Relaxed structures from a DFT study of these cases:
- the reaction C-H* + RuO4 → C-(RuO4·H)* on methylated amorphous SiO2 (a model of SiOCH), with 2.8 Si-CH3 and 1.4 OH per nm²
- the reaction O-H* + RuO4 → O-RuO3(OH)* on methylated amorphous SiO2 (a model of SiOCH), with 2.8 Si-CH3 and 1.4 OH per nm²
- RuO4 adsorbed on methylated amorphous SiO2 (a model of SiOCH), with 2.8 Si-CH3 and 1.4 OH per nm²

They can include metastable forms and reference structures, such as a clean host or a free molecule. Learned potentials proposed many of the starting structures, and made any amorphous part.

A slab (C4H20O60RuSi29), relaxed in r2SCAN+rVV10 with the first 34 atoms held:
114
Lattice="12.0481 0 0 -0.1842 12.0409 0 0 0 27.5" pbc="T T F"
H 6.495 8.504 6
H 1.397 2.37 6.221
H 5.891 4.253 6.189
H 11.44 11.547 6.236
O 0.269 11.59 6.618
O 0.771 2.226 6.933
O 8.161 3.645 7.092
H 10.634 4.226 7.212
Si 6.606 3.958 7.436
Si 6.571 8.685 7.449
Si 0.771 0.764 7.654
O 7.192 10.182 7.744
H 2.94 4.14 7.884
Si 9.444 3.98 8.027
O 5.941 2.668 8.148
O 7.549 7.546 8.092
O 5.076 8.57 8.086
O 2.237 0.405 8.21
O 6.488 5.182 8.481
O 9.145 0.083 8.704
O 11.695 0.874 8.784
O 9.067 5.368 8.81
O 3.884 10.753 8.875
O 9.703 2.679 8.951
Si 7.654 6.183 8.968
Si 7.948 10.878 9
Si 3.326 0.06 9.346
Si 10.2 1.178 9.301
Si 4.285 9.267 9.312
O 8.806 9.659 9.647
O 2.968 8.441 9.835
O 6.863 11.426 10.101
O 5.329 9.28 10.562
O 2.308 11.819 10.685
Si 3.01 4.303 9.329
O 3.016 5.897 9.464
O 4.474 1.162 9.661
Si 5.361 2.517 9.666
O 4.374 3.742 9.99
O 1.788 3.614 10.145
O 7.311 6.466 10.517
Si 2.851 7.023 10.58
O 6.536 2.636 10.798
O 10.324 1.09 10.905
Si 9.203 9.487 11.214
O 1.408 6.79 11.287
O 10.681 10.037 11.487
O 11.728 3.258 11.553
O 4.137 7.03 11.582
Si 1.301 3.319 11.664
O 9.02 7.975 11.723
Si 7.092 11.473 11.713
Si 10.462 2.338 11.927
O 9.036 3.162 11.87
Si 4.97 8.4 11.917
Si 7.57 2.422 12.029
Si 7.677 7.095 11.953
Si 2.009 0.296 12.134
O 7.927 0.857 12.058
O 8.182 10.364 12.097
O 1.983 1.93 12.184
O 0.315 11.841 12.348
O 6.41 7.967 12.518
O 1.687 4.575 12.644
O 5.862 11.271 12.739
Si 1.153 6.121 12.75
Si 11.433 10.612 12.794
O 3.976 9.253 12.856
O 8.007 5.967 13.035
O 11.69 6.122 13.347
O 0.26 9.366 13.319
O 2.729 11.612 13.27
O 10.739 1.823 13.424
O 7.045 2.777 13.521
H 9.205 3.889 13.745
O 1.918 7.17 13.742
O 10.396 11.251 13.895
Si 3.355 10.271 13.959
Si 1.13 8.476 14.366
Si 5.954 11.262 14.405
Si 10.263 0.711 14.493
O 9.139 4.265 14.633
Si 8.493 5.768 14.58
H 7.046 9.141 14.741
H 8.273 10.397 14.703
O 8.718 1.015 14.81
O 6.177 0.751 14.911
Si 7.328 1.888 14.896
Si 11.304 6.461 14.934
O 2.283 9.474 14.879
O 4.535 10.702 14.945
O 1.221 1.715 14.967
O 9.713 6.789 14.967
C 7.273 10.161 15.055
H 6.208 5.503 15.418
O 0.056 7.834 15.392
H 11.431 4.133 15.704
C 7.09 6.067 15.725
H 6.832 7.128 15.705
O 11.052 0.859 15.898
H 0.889 5.017 16.022
C 11.846 5.086 16.031
H 7.258 10.195 16.147
H 11.324 10.984 16.248
Ru 0.939 0.791 16.346
O 0.234 10.987 16.401
C 7.191 2.782 16.489
H 6.293 3.399 16.527
O 2.448 0.089 16.619
H 8.059 3.395 16.712
H 7.333 5.806 16.755
H 11.536 5.264 17.063
H 7.092 2.016 17.263
O 0.683 1.746 17.7

A slab (C4H20O56Si29), relaxed in r2SCAN+rVV10 with the first 34 atoms held:
109
Lattice="12.0481 0 0 -0.1842 12.0409 0 0 0 27.5" pbc="T T F"
H 6.495 8.504 6
H 1.397 2.37 6.221
H 5.891 4.253 6.189
H 11.44 11.547 6.236
O 0.269 11.59 6.618
O 0.771 2.226 6.933
O 8.161 3.645 7.092
H 10.634 4.226 7.212
Si 6.606 3.958 7.436
Si 6.571 8.685 7.449
Si 0.771 0.764 7.654
O 7.192 10.182 7.744
H 2.94 4.14 7.884
Si 9.444 3.98 8.027
O 5.941 2.668 8.148
O 7.549 7.546 8.092
O 5.076 8.57 8.086
O 2.237 0.405 8.21
O 6.488 5.182 8.481
O 9.145 0.083 8.704
O 11.695 0.874 8.784
O 9.067 5.368 8.81
O 3.884 10.753 8.875
O 9.703 2.679 8.951
Si 7.654 6.183 8.968
Si 7.948 10.878 9
Si 3.326 0.06 9.346
Si 10.2 1.178 9.301
Si 4.285 9.267 9.312
O 8.806 9.659 9.647
O 2.968 8.441 9.835
O 6.863 11.426 10.101
O 5.329 9.28 10.562
O 2.308 11.819 10.685
Si 3.014 4.297 9.331
O 3.011 5.892 9.47
O 4.473 1.164 9.662
Si 5.367 2.515 9.67
O 4.383 3.744 9.99
O 1.8 3.596 10.151
O 7.307 6.465 10.516
Si 2.849 7.024 10.581
O 6.538 2.628 10.808
O 10.326 1.085 10.903
Si 9.201 9.482 11.212
O 1.408 6.793 11.293
O 10.68 10.03 11.476
O 11.729 3.255 11.55
O 4.135 7.033 11.584
Si 1.3 3.315 11.668
O 9.019 7.969 11.721
Si 7.092 11.468 11.715
Si 10.468 2.327 11.933
O 9.043 3.153 11.875
Si 4.968 8.402 11.918
Si 7.578 2.413 12.037
Si 7.673 7.093 11.953
Si 2.008 0.295 12.131
O 7.933 0.848 12.062
O 8.179 10.355 12.097
O 1.97 1.929 12.217
O 0.317 11.834 12.335
O 6.408 7.968 12.517
O 1.69 4.574 12.643
O 5.863 11.267 12.744
Si 1.16 6.121 12.756
Si 11.438 10.602 12.78
O 3.973 9.25 12.867
O 7.998 5.965 13.036
O 0.28 9.352 13.278
O 2.735 11.62 13.265
O 10.761 1.802 13.419
O 11.701 6.123 13.361
O 7.068 2.761 13.536
H 9.212 3.894 13.743
O 1.935 7.171 13.743
O 10.418 11.234 13.892
Si 3.354 10.281 13.957
Si 1.135 8.477 14.345
Si 5.963 11.251 14.411
Si 10.305 0.689 14.505
O 9.16 4.279 14.628
Si 8.499 5.775 14.577
H 7.045 9.117 14.72
H 8.273 10.374 14.715
O 8.764 1.008 14.834
O 6.215 0.734 14.926
Si 7.37 1.869 14.909
Si 11.3 6.481 14.94
O 2.26 9.504 14.88
O 4.529 10.715 14.949
O 9.71 6.81 14.954
C 7.269 10.132 15.052
H 6.219 5.503 15.432
O 0.059 7.858 15.379
C 7.104 6.063 15.735
H 6.849 7.125 15.73
H 11.393 4.179 15.806
O 11.116 0.874 15.893
H 11.994 0.498 15.971
H 0.875 5.046 16.049
C 11.834 5.138 16.075
H 7.248 10.149 16.145
C 7.234 2.777 16.494
H 6.35 3.413 16.518
H 8.114 3.376 16.71
H 7.357 5.79 16.759
H 11.552 5.375 17.103
H 7.12 2.025 17.278

A slab (C4H20O60RuSi29), relaxed in r2SCAN+rVV10 with the first 34 atoms held:
114
Lattice="12.0481 0 0 -0.1842 12.0409 0 0 0 27.5" pbc="T T F"
H 6.495 8.504 6
H 1.397 2.37 6.221
H 5.891 4.253 6.189
H 11.44 11.547 6.236
O 0.269 11.59 6.618
O 0.771 2.226 6.933
O 8.161 3.645 7.092
H 10.634 4.226 7.212
Si 6.606 3.958 7.436
Si 6.571 8.685 7.449
Si 0.771 0.764 7.654
O 7.192 10.182 7.744
H 2.94 4.14 7.884
Si 9.444 3.98 8.027
O 5.941 2.668 8.148
O 7.549 7.546 8.092
O 5.076 8.57 8.086
O 2.237 0.405 8.21
O 6.488 5.182 8.481
O 9.145 0.083 8.704
O 11.695 0.874 8.784
O 9.067 5.368 8.81
O 3.884 10.753 8.875
O 9.703 2.679 8.951
Si 7.654 6.183 8.968
Si 7.948 10.878 9
Si 3.326 0.06 9.346
Si 10.2 1.178 9.301
Si 4.285 9.267 9.312
O 8.806 9.659 9.647
O 2.968 8.441 9.835
O 6.863 11.426 10.101
O 5.329 9.28 10.562
O 2.308 11.819 10.685
Si 3.016 4.299 9.328
O 3.025 5.894 9.461
O 4.474 1.162 9.66
Si 5.366 2.513 9.67
O 4.38 3.742 9.991
O 1.794 3.608 10.14
O 7.311 6.464 10.517
Si 2.851 7.022 10.573
O 6.534 2.627 10.809
O 10.325 1.089 10.904
Si 9.202 9.488 11.214
O 1.4 6.786 11.266
O 11.726 3.264 11.54
O 10.677 10.042 11.488
O 4.13 7.032 11.585
Si 1.298 3.315 11.656
O 9.022 7.973 11.722
Si 7.089 11.469 11.716
Si 10.462 2.339 11.924
O 9.035 3.16 11.86
Si 4.967 8.401 11.918
Si 7.575 2.414 12.037
Si 7.678 7.094 11.952
Si 2.01 0.297 12.134
O 7.93 0.848 12.065
O 8.171 10.351 12.097
O 1.974 1.932 12.192
O 0.32 11.836 12.349
O 6.407 7.96 12.517
O 1.686 4.58 12.63
Si 1.152 6.124 12.732
O 5.858 11.264 12.741
Si 11.419 10.624 12.8
O 3.975 9.246 12.869
O 8.015 5.968 13.036
O 11.684 6.136 13.326
O 0.236 9.36 13.321
O 2.743 11.617 13.258
O 10.745 1.836 13.419
O 7.077 2.77 13.538
O 1.927 7.188 13.704
H 9.192 3.862 13.762
O 10.388 11.27 13.887
Si 3.355 10.281 13.957
Si 1.132 8.48 14.344
Si 5.959 11.252 14.409
Si 10.301 0.727 14.516
O 9.174 4.277 14.635
Si 8.481 5.759 14.581
H 7.063 9.127 14.714
H 8.276 10.401 14.722
O 8.752 1.019 14.849
O 6.201 0.738 14.915
Si 7.354 1.874 14.914
H 3.29 5.095 14.945
Si 11.286 6.488 14.893
O 2.261 9.497 14.876
O 9.703 6.784 14.99
O 4.531 10.707 14.951
C 7.273 10.143 15.051
O 1.615 2.108 15.337
O 3.616 4.27 15.348
H 6.213 5.43 15.428
O 0.077 7.812 15.383
O 1.229 4.961 15.635
H 11.36 4.124 15.692
C 7.069 6.043 15.715
H 6.769 7.092 15.655
H 0.038 1.089 15.794
O 11.138 0.925 15.879
C 11.886 5.047 15.954
H 7.245 10.155 16.144
Ru 2.168 3.449 16.207
C 7.179 2.786 16.493
H 6.256 3.367 16.508
H 8.021 3.436 16.712
H 7.317 5.828 16.754
H 11.755 5.24 17.026
H 7.108 2.033 17.282
O 2.346 3.549 17.866

A slab (C4H20O60RuSi29), relaxed in r2SCAN+rVV10 with the first 34 atoms held:
114
Lattice="12.0481 0 0 -0.1842 12.0409 0 0 0 27.5" pbc="T T F"
H 6.495 8.504 6
H 1.397 2.37 6.221
H 5.891 4.253 6.189
H 11.44 11.547 6.236
O 0.269 11.59 6.618
O 0.771 2.226 6.933
O 8.161 3.645 7.092
H 10.634 4.226 7.212
Si 6.606 3.958 7.436
Si 6.571 8.685 7.449
Si 0.771 0.764 7.654
O 7.192 10.182 7.744
H 2.94 4.14 7.884
Si 9.444 3.98 8.027
O 5.941 2.668 8.148
O 7.549 7.546 8.092
O 5.076 8.57 8.086
O 2.237 0.405 8.21
O 6.488 5.182 8.481
O 9.145 0.083 8.704
O 11.695 0.874 8.784
O 9.067 5.368 8.81
O 3.884 10.753 8.875
O 9.703 2.679 8.951
Si 7.654 6.183 8.968
Si 7.948 10.878 9
Si 3.326 0.06 9.346
Si 10.2 1.178 9.301
Si 4.285 9.267 9.312
O 8.806 9.659 9.647
O 2.968 8.441 9.835
O 6.863 11.426 10.101
O 5.329 9.28 10.562
O 2.308 11.819 10.685
Si 3.017 4.299 9.332
O 3.014 5.893 9.47
O 4.473 1.164 9.663
Si 5.369 2.514 9.671
O 4.386 3.745 9.99
O 1.806 3.6 10.156
O 7.306 6.464 10.515
Si 2.851 7.024 10.583
O 6.54 2.627 10.808
O 10.326 1.086 10.903
Si 9.201 9.482 11.213
O 1.411 6.788 11.295
O 11.728 3.259 11.545
O 10.678 10.033 11.481
O 4.136 7.035 11.585
Si 1.299 3.317 11.671
O 9.022 7.967 11.717
Si 7.092 11.467 11.715
Si 10.471 2.327 11.934
O 9.045 3.151 11.879
Si 4.974 8.401 11.92
Si 7.58 2.412 12.039
Si 7.678 7.09 11.95
Si 2.004 0.294 12.128
O 7.934 0.846 12.061
O 8.174 10.35 12.098
O 1.964 1.928 12.221
O 0.316 11.833 12.335
O 6.414 7.965 12.516
O 1.686 4.572 12.654
O 5.863 11.271 12.746
Si 1.158 6.121 12.76
Si 11.435 10.605 12.786
O 3.994 9.246 12.885
O 8.002 5.959 13.03
O 2.745 11.613 13.244
O 0.281 9.354 13.28
O 10.775 1.806 13.419
O 11.697 6.127 13.36
O 7.068 2.759 13.538
H 9.22 3.894 13.744
O 1.932 7.172 13.747
O 10.418 11.24 13.895
Si 3.352 10.281 13.957
Si 1.132 8.479 14.349
Si 5.962 11.249 14.411
Si 10.319 0.698 14.514
O 9.159 4.277 14.629
Si 8.496 5.772 14.574
O 3.833 2.326 14.676
H 7.036 9.105 14.703
H 8.261 10.366 14.729
O 8.775 1.016 14.829
O 6.238 0.727 14.936
Si 7.384 1.873 14.91
Si 11.294 6.485 14.939
O 9.703 6.812 14.949
O 2.262 9.502 14.881
O 4.512 10.755 14.954
C 7.253 10.115 15.052
H 6.212 5.495 15.408
O 0.053 7.86 15.38
C 7.091 6.059 15.721
H 6.831 7.119 15.711
O 1.949 0.644 15.789
H 11.45 4.166 15.756
H -0.002 0.625 15.941
O 11.12 0.886 15.901
Ru 3.115 1.829 16.11
H 0.869 5.103 16.106
C 11.825 5.139 16.071
H 7.22 10.12 16.144
C 7.241 2.783 16.495
H 6.37 3.437 16.513
H 8.128 3.369 16.72
H 7.335 5.789 16.749
O 2.382 3.152 16.844
O 4.287 1.211 17.142
H 11.477 5.33 17.088
H 7.107 2.033 17.279

A slab (C4H20O56Si29), relaxed in r2SCAN+rVV10 with the first 34 atoms held:
109
Lattice="12.0481 0 0 -0.1842 12.0409 0 0 0 27.5" pbc="T T F"
H 6.495 8.504 6
H 1.397 2.37 6.221
H 5.891 4.253 6.189
H 11.44 11.547 6.236
O 0.269 11.59 6.618
O 0.771 2.226 6.933
O 8.161 3.645 7.092
H 10.634 4.226 7.212
Si 6.606 3.958 7.436
Si 6.571 8.685 7.449
Si 0.771 0.764 7.654
O 7.192 10.182 7.744
H 2.94 4.14 7.884
Si 9.444 3.98 8.027
O 5.941 2.668 8.148
O 7.549 7.546 8.092
O 5.076 8.57 8.086
O 2.237 0.405 8.21
O 6.488 5.182 8.481
O 9.145 0.083 8.704
O 11.695 0.874 8.784
O 9.067 5.368 8.81
O 3.884 10.753 8.875
O 9.703 2.679 8.951
Si 7.654 6.183 8.968
Si 7.948 10.878 9
Si 3.326 0.06 9.346
Si 10.2 1.178 9.301
Si 4.285 9.267 9.312
O 8.806 9.659 9.647
O 2.968 8.441 9.835
O 6.863 11.426 10.101
O 5.329 9.28 10.562
O 2.308 11.819 10.685
Si 3.043 4.313 9.324
O 3.109 5.909 9.423
O 4.474 1.158 9.658
Si 5.372 2.505 9.669
O 4.388 3.732 9.997
O 1.815 3.675 10.17
O 7.283 6.375 10.537
Si 2.892 7.011 10.552
O 6.527 2.609 10.814
O 10.33 1.077 10.9
O 1.446 6.729 11.22
Si 9.178 9.461 11.214
O 11.708 3.261 11.477
O 10.657 9.98 11.527
Si 1.265 3.32 11.647
O 4.143 7.039 11.591
O 8.99 7.92 11.603
Si 7.095 11.482 11.718
O 9.037 3.177 11.754
Si 10.442 2.354 11.897
Si 7.67 7.054 11.945
Si 4.98 8.406 11.923
Si 7.611 2.429 12.009
Si 1.97 0.283 12.122
O 7.956 0.855 12.059
O 8.139 10.323 12.098
O 1.936 1.927 12.186
O 0.286 11.808 12.305
O 6.417 7.949 12.509
O 1.577 4.556 12.7
Si 1.122 6.137 12.692
Si 11.407 10.597 12.814
O 5.853 11.344 12.752
O 4.017 9.258 12.9
O 11.615 6.296 13.133
O 8.024 6.034 13.156
O 2.68 11.586 13.259
O 10.738 1.861 13.394
O 0.26 9.362 13.356
O 7.156 2.805 13.521
O 1.916 7.149 13.695
O 10.396 11.271 13.894
Si 3.341 10.278 13.969
O 9.603 7.888 14.3
Si 1.137 8.434 14.359
Si 5.931 11.34 14.419
Si 10.341 0.739 14.501
Si 10.905 6.871 14.511
H 3.542 1.912 14.65
Si 8.731 6.469 14.578
H 1.465 2.917 14.68
H 6.978 9.203 14.684
H 8.229 10.427 14.725
O 8.779 0.987 14.832
Si 7.429 1.901 14.879
O 2.285 9.437 14.897
O 6.215 0.825 14.956
O 4.487 10.813 14.951
C 7.218 10.201 15.052
O 1.547 2.138 15.239
O 0.03 7.705 15.329
C 2.929 1.943 15.553
H 0.051 1.333 15.73
O 11.203 0.958 15.837
H 6.812 5.633 15.838
H 6.851 7.395 15.789
C 7.465 6.5 15.915
H 3.01 0.982 16.056
H 7.191 10.187 16.144
H 3.294 2.73 16.22
H 8.269 3.687 16.334
C 7.452 2.964 16.372
H 6.513 3.501 16.507
H 7.916 6.526 16.906
H 7.613 2.334 17.249

A slab (C4H20O60RuSi29), relaxed in r2SCAN+rVV10 with the first 34 atoms held:
114
Lattice="12.0481 0 0 -0.1842 12.0409 0 0 0 27.5" pbc="T T F"
H 6.495 8.504 6
H 1.397 2.37 6.221
H 5.891 4.253 6.189
H 11.44 11.547 6.236
O 0.269 11.59 6.618
O 0.771 2.226 6.933
O 8.161 3.645 7.092
H 10.634 4.226 7.212
Si 6.606 3.958 7.436
Si 6.571 8.685 7.449
Si 0.771 0.764 7.654
O 7.192 10.182 7.744
H 2.94 4.14 7.884
Si 9.444 3.98 8.027
O 5.941 2.668 8.148
O 7.549 7.546 8.092
O 5.076 8.57 8.086
O 2.237 0.405 8.21
O 6.488 5.182 8.481
O 9.145 0.083 8.704
O 11.695 0.874 8.784
O 9.067 5.368 8.81
O 3.884 10.753 8.875
O 9.703 2.679 8.951
Si 7.654 6.183 8.968
Si 7.948 10.878 9
Si 3.326 0.06 9.346
Si 10.2 1.178 9.301
Si 4.285 9.267 9.312
O 8.806 9.659 9.647
O 2.968 8.441 9.835
O 6.863 11.426 10.101
O 5.329 9.28 10.562
O 2.308 11.819 10.685
Si 3.016 4.302 9.332
O 3.012 5.897 9.47
O 4.469 1.166 9.659
Si 5.367 2.514 9.675
O 4.385 3.75 9.986
O 1.805 3.618 10.165
O 7.296 6.447 10.516
Si 2.846 7.026 10.581
O 6.506 2.614 10.844
O 10.328 1.096 10.902
Si 9.201 9.47 11.209
O 1.398 6.803 11.287
O 11.71 3.29 11.514
O 10.691 9.991 11.461
O 4.124 7.038 11.593
Si 1.274 3.327 11.669
O 9.007 7.954 11.719
Si 7.104 11.477 11.712
O 9.018 3.18 11.755
Si 10.435 2.377 11.901
Si 7.669 7.068 11.945
Si 4.968 8.404 11.919
Si 7.596 2.435 12.043
Si 1.993 0.302 12.128
O 7.927 0.856 12.099
O 8.179 10.349 12.086
O 1.947 1.939 12.211
O 0.305 11.834 12.327
O 6.405 7.942 12.518
O 1.644 4.591 12.661
O 5.865 11.248 12.725
Si 1.137 6.144 12.75
Si 11.406 10.618 12.768
O 3.984 9.255 12.875
O 8.001 5.923 13.032
O 11.663 6.174 13.346
O 0.253 9.38 13.309
O 2.735 11.633 13.257
O 10.718 1.871 13.39
O 7.172 2.802 13.572
O 1.909 7.188 13.743
O 10.31 11.255 13.791
Si 3.367 10.303 13.954
Si 1.141 8.513 14.347
Si 5.994 11.238 14.386
Si 10.385 0.712 14.469
Si 8.387 6.002 14.605
H 7.196 9.139 14.568
H 2.955 3.305 14.674
Si 11.172 6.65 14.84
O 9.613 7.081 14.813
H 8.31 10.473 14.782
O 6.312 0.718 14.884
Si 7.441 1.878 14.923
O 2.28 9.515 14.879
O 4.548 10.745 14.939
O 8.878 1.087 14.966
C 7.307 10.125 15.017
O 9.056 4.567 15.078
H 6.45 7.342 15.288
H 2.723 1.703 15.399
H 6.15 5.617 15.443
O 0.056 7.874 15.379
C 2.498 2.763 15.505
O 1.076 2.889 15.479
O 11.492 0.692 15.632
H 0.828 3.816 15.568
C 6.896 6.399 15.604
H 12.019 1.507 15.74
O 11.417 5.436 15.933
H 7.209 10.03 16.101
C 7.069 2.768 16.499
H 2.911 3.12 16.453
H 7.313 3.825 16.524
H 5.995 2.674 16.678
Ru 10.004 4.458 16.728
H 7.108 6.465 16.672
O 10.501 2.878 16.888
H 7.574 2.263 17.326
O 9.274 5.438 17.865
